Relaxed structures: P4/nmm LaCuOSe(102) on I41/amd BaCu2O2(001)

2 cells of LaCuOSe(102) on 3 of BaCu2O2(001), with [010] along [110]; the film is strained by +1.4% and −0.4% in the plane and −0.3% along its normal. The learned potential PET-MAD placed the film on the substrate, for up to three pairs of terminations. DFT then relaxed up to 6 Å on each side of the interface, with the rest of the substrate held and the rest of the film rigid, and the same atoms of each slab alone.

The interface (24 Ba, 76 Cu, 28 La, 76 O and 28 Se atoms), relaxed in r2SCAN+rVV10:
232
Lattice="5.6927 5.6927 0 -11.3854 5.6927 0 0 0 53.76" pbc="T T F"
Ba -8.54 5.625 7.439
Ba -2.847 5.625 7.439
Ba 2.846 5.625 7.439
O -0.036 0.018 7.475
Cu -0.014 1.821 7.504
O -5.729 5.711 7.475
O -0.036 5.711 7.475
Cu -5.706 7.514 7.504
Cu -0.014 7.514 7.504
O -2.853 2.892 7.855
O 2.84 2.892 7.855
O -2.853 8.584 7.855
Cu -4.212 2.893 9.047
Cu 1.48 2.893 9.047
Cu -4.212 8.586 9.047
Cu -1.497 2.895 9.054
Cu -7.19 8.588 9.054
Cu -1.497 8.588 9.054
Ba -0.006 0.007 10.079
O -5.698 2.953 10.116
O -0.005 2.953 10.116
Ba -5.698 5.7 10.079
Ba -0.005 5.7 10.079
O -5.698 8.646 10.116
O -8.543 5.698 10.157
O -2.85 5.698 10.157
O 2.843 5.698 10.157
Cu -2.848 1.444 11.315
Cu -2.848 4.246 11.303
Cu 2.845 4.246 11.303
Cu -8.54 7.136 11.315
Cu -2.848 7.136 11.315
Cu -2.848 9.939 11.303
O -2.846 2.846 12.515
O 2.846 2.846 12.515
O -2.846 8.539 12.515
Ba -5.693 2.846 12.619
Ba 0 2.846 12.619
Ba -5.693 8.539 12.619
O 0 0 12.722
O -5.693 5.693 12.722
O 0 5.693 12.722
Cu -9.962 5.693 13.872
Cu -7.116 5.693 13.872
Cu -4.269 5.693 13.872
Cu -1.423 5.693 13.872
Cu 1.423 5.693 13.872
Cu 4.27 5.693 13.872
O -8.539 5.693 15.022
O -2.846 5.693 15.022
O 2.846 5.693 15.022
Ba -2.846 2.846 15.125
Ba 2.846 2.846 15.125
Ba -2.846 8.539 15.125
O -5.693 2.846 15.229
O 0 2.846 15.229
O -5.693 8.539 15.229
Cu 0 1.423 16.379
Cu -5.693 4.269 16.379
Cu 0 4.269 16.379
Cu -5.693 7.116 16.379
Cu 0 7.116 16.379
Cu -5.693 9.962 16.379
O 0 0 17.528
O -5.693 5.693 17.528
O 0 5.693 17.528
Ba -8.539 5.693 17.632
Ba -2.846 5.693 17.632
Ba 2.846 5.693 17.632
O -2.846 2.846 17.736
O 2.846 2.846 17.736
O -2.846 8.539 17.736
Cu -4.269 2.846 18.885
Cu -1.423 2.846 18.885
Cu 1.423 2.846 18.885
Cu -7.116 8.539 18.885
Cu -4.269 8.539 18.885
Cu -1.423 8.539 18.885
O -5.693 2.846 20.035
O 0 2.846 20.035
O -5.693 8.539 20.035
Ba 0 0 20.139
Ba -5.693 5.693 20.139
Ba 0 5.693 20.139
O -8.539 5.693 20.242
O -2.846 5.693 20.242
O 2.846 5.693 20.242
Cu -2.852 7.132 21.341
Cu -8.533 4.273 21.376
Cu -2.841 4.259 21.362
Cu 2.824 4.275 21.398
Cu -8.539 7.112 21.393
Cu 2.836 7.117 21.391
O 2.839 2.843 22.533
O -2.834 2.861 22.521
O -2.848 8.532 22.5
Ba -5.702 8.521 22.646
O -11.194 5.743 22.653
O -0.203 5.753 22.709
Ba -0.063 8.533 22.667
Ba 0.011 2.891 22.832
O -5.518 5.716 22.779
Cu 1.563 5.718 23.274
Cu 4.392 5.663 23.665
Cu -9.82 5.583 23.811
Cu -7.029 5.606 23.789
Cu -4.245 5.626 24.104
Cu -1.439 5.635 24.079
O 2.878 5.706 24.593
O -8.417 5.455 24.952
Ba -3.14 2.582 25.083
Ba -2.915 8.447 25.067
Ba -8.439 8.228 25.184
O -5.645 8.603 25.24
O -2.835 5.56 25.291
O 0.542 3.485 25.416
O -5.831 3.003 25.474
Cu 0.989 5.316 25.526
Cu -6.015 4.846 25.902
Cu -5.524 10.328 26.021
Cu -5.695 7.368 26.711
O 1.333 6.386 27.047
O -1.869 3.114 27.254
Se 0.628 0.797 27.454
Cu -8.895 4.969 27.551
La 0.231 3.917 27.734
La -3.291 4.957 27.814
La -0.383 7.8 27.77
Se 3.538 3.747 27.999
Se -6.614 5.647 28.054
Se -3.712 8.32 28.195
La 3.183 6.836 28.327
O -1.226 5.684 28.521
O -4.134 2.909 28.73
Cu -8.547 7.207 28.708
Cu -5.518 9.993 28.669
Cu 0.606 0.932 30.015
O -3.662 5.346 30.128
O -0.834 8.162 30.158
Cu 3.315 3.938 30.43
Se -1.126 2.753 30.654
Se 1.579 5.675 30.707
La -8.137 4.072 30.805
La -5.287 6.966 30.79
La -4.468 3.269 31.024
La -1.6 6.1 30.95
Se -8.654 7.331 31.154
Se -5.765 10.235 31.171
O -6.082 4.898 31.62
Cu 1.042 3.42 31.661
Cu 3.83 6.271 31.66
O -3.227 7.715 31.652
Cu -1.388 3.024 33.147
O -8.49 4.434 33.124
Cu 1.458 5.87 33.147
O -5.644 7.28 33.124
Se -3.131 4.776 33.621
Se -0.285 7.623 33.621
La -10.105 6.04 33.759
La -7.258 8.887 33.759
La -6.427 5.225 33.978
La -3.581 8.071 33.978
Se 0.827 3.652 34.118
Se 3.674 6.499 34.118
Cu -3.765 2.563 34.594
Cu -0.919 5.409 34.594
O -8.045 6.834 34.612
O -5.199 9.68 34.612
Cu -3.355 4.991 36.106
O -10.457 6.401 36.083
Cu -0.509 7.837 36.106
O -7.61 9.247 36.083
Se -5.098 6.743 36.58
Se -2.252 9.589 36.58
La -0.686 2.315 36.718
La 2.16 5.161 36.718
La -8.394 7.191 36.937
La -5.547 10.038 36.937
Se -3.986 2.773 37.077
Se -1.14 5.619 37.077
O 1.373 3.108 37.571
Cu -5.732 4.529 37.553
O 4.22 5.954 37.571
Cu -2.885 7.376 37.553
O -1.038 2.675 39.042
O 1.808 5.521 39.042
Cu -8.169 4.111 39.065
Cu -5.322 6.957 39.065
Se -9.911 5.864 39.539
Se -7.065 8.71 39.539
La -2.653 4.282 39.676
La 0.193 7.128 39.676
La 1.025 3.466 39.896
La 3.871 6.312 39.896
Se -5.953 4.74 40.036
Se -3.107 7.586 40.036
O -3.44 2.229 40.53
O -0.594 5.075 40.53
Cu -7.699 6.496 40.512
Cu -4.852 9.343 40.512
O -3.016 4.651 41.994
Cu -10.152 6.101 42.044
O -0.17 7.498 41.994
Cu -7.305 8.947 42.044
Se -0.494 2.137 42.469
Se 2.352 4.984 42.469
La -4.638 6.275 42.568
La -1.791 9.122 42.568
La -3.793 2.579 42.839
La -0.946 5.426 42.839
Se -7.923 6.717 42.99
Se -5.077 9.563 42.99
Cu 1.71 2.781 43.539
O -5.428 4.217 43.451
Cu 4.556 5.628 43.539
O -2.581 7.063 43.451
Cu -0.563 2.209 44.94
Cu 2.283 5.056 44.94
O -4.972 6.607 44.924
O -2.126 9.454 44.924
Se -2.455 4.096 45.602
La -9.425 5.372 45.607
Se 0.392 6.943 45.602
La -6.579 8.219 45.607
La -5.779 4.566 45.697
La -2.932 7.413 45.697
Cu -2.954 1.752 45.841
Cu -0.108 4.598 45.841
Se 1.588 2.902 46.005
Se 4.435 5.748 46.005
O -7.357 6.146 46.362
O -4.511 8.993 46.362

The strained slab of P4/nmm LaCuOSe(102) alone (28 Cu, 28 La, 28 O and 28 Se atoms), relaxed in r2SCAN+rVV10:
112
Lattice="5.6927 5.6927 0 -11.3854 5.6927 0 0 0 33.6" pbc="T T F"
O -1.747 3.395 7.228
O 1.099 6.241 7.228
Se 0.713 0.938 7.598
Se 3.557 3.782 7.598
Cu -8.992 4.94 7.795
Cu -6.137 7.794 7.795
La -3.326 4.974 7.92
La -0.48 7.82 7.921
La -2.516 1.318 7.988
La 0.331 4.164 7.991
Se -6.639 5.441 8.024
Se -3.788 8.282 8.02
O -4.126 2.926 8.675
O -1.278 5.771 8.676
Cu -8.55 7.354 8.683
Cu -5.721 10.216 8.688
Cu 0.574 1.076 10.065
Cu 3.418 3.919 10.065
O -3.658 5.305 10.167
O -0.812 8.151 10.167
Se -1.177 2.822 10.637
Se 1.67 5.668 10.637
La -8.156 4.109 10.774
La -5.31 6.955 10.774
La -4.448 3.249 11.047
La -1.602 6.095 11.047
Se -8.602 7.398 11.159
Se -5.755 10.244 11.16
Cu 1.057 3.435 11.583
O -6.078 4.877 11.628
Cu 3.905 6.28 11.582
O -3.232 7.723 11.628
Cu -1.402 3.042 13.119
O -8.503 4.452 13.096
Cu 1.445 5.888 13.119
O -5.657 7.298 13.096
Se -3.144 4.794 13.593
Se -0.298 7.641 13.593
La -10.118 6.059 13.73
La -7.272 8.905 13.73
La -6.44 5.243 13.95
La -3.594 8.089 13.95
Se 0.814 3.671 14.09
Se 3.66 6.517 14.09
Cu -3.778 2.581 14.566
Cu -0.932 5.427 14.566
O -8.059 6.852 14.584
O -5.212 9.698 14.584
Cu -3.369 5.009 16.078
O -10.47 6.419 16.055
Cu -0.522 7.855 16.078
O -7.624 9.265 16.055
Se -5.111 6.761 16.552
Se -2.265 9.607 16.552
La -0.699 2.333 16.689
La 2.147 5.179 16.689
La -8.407 7.21 16.909
La -5.561 10.056 16.909
Se -3.999 2.791 17.049
Se -1.153 5.637 17.049
O 1.36 3.126 17.543
Cu -5.745 4.548 17.525
O 4.206 5.973 17.543
Cu -2.899 7.394 17.525
O -1.051 2.693 19.014
Cu -8.182 4.129 19.037
O 1.795 5.539 19.014
Cu -5.335 6.976 19.037
Se -9.924 5.882 19.511
Se -7.078 8.728 19.511
La -2.666 4.3 19.648
La 0.18 7.146 19.648
La 1.012 3.484 19.868
La 3.858 6.33 19.868
Se -5.966 4.758 20.008
Se -3.12 7.604 20.008
O -3.453 2.247 20.502
O -0.607 5.093 20.502
Cu -7.712 6.514 20.484
Cu -4.865 9.361 20.484
O -3.03 4.67 21.966
Cu -10.165 6.119 22.016
O -0.183 7.516 21.966
Cu -7.318 8.966 22.016
Se -0.508 2.155 22.441
Se 2.339 5.002 22.441
La -4.651 6.293 22.54
La -1.804 9.14 22.54
La -3.806 2.597 22.811
La -0.96 5.444 22.811
Se -7.936 6.735 22.961
Se -5.09 9.581 22.961
O -5.441 4.235 23.423
O -2.595 7.081 23.423
Cu 1.697 2.8 23.511
Cu 4.543 5.646 23.511
Cu -0.576 2.228 24.912
Cu 2.27 5.074 24.912
O -4.985 6.625 24.896
O -2.139 9.472 24.896
Se -2.468 4.114 25.574
La -9.438 5.391 25.578
Se 0.378 6.961 25.574
La -6.592 8.237 25.578
La -5.792 4.585 25.669
La -2.946 7.431 25.669
Cu -2.967 1.77 25.813
Cu -0.121 4.617 25.813
Se 1.575 2.92 25.977
Se 4.421 5.766 25.977
O -7.37 6.164 26.334
O -4.524 9.011 26.334
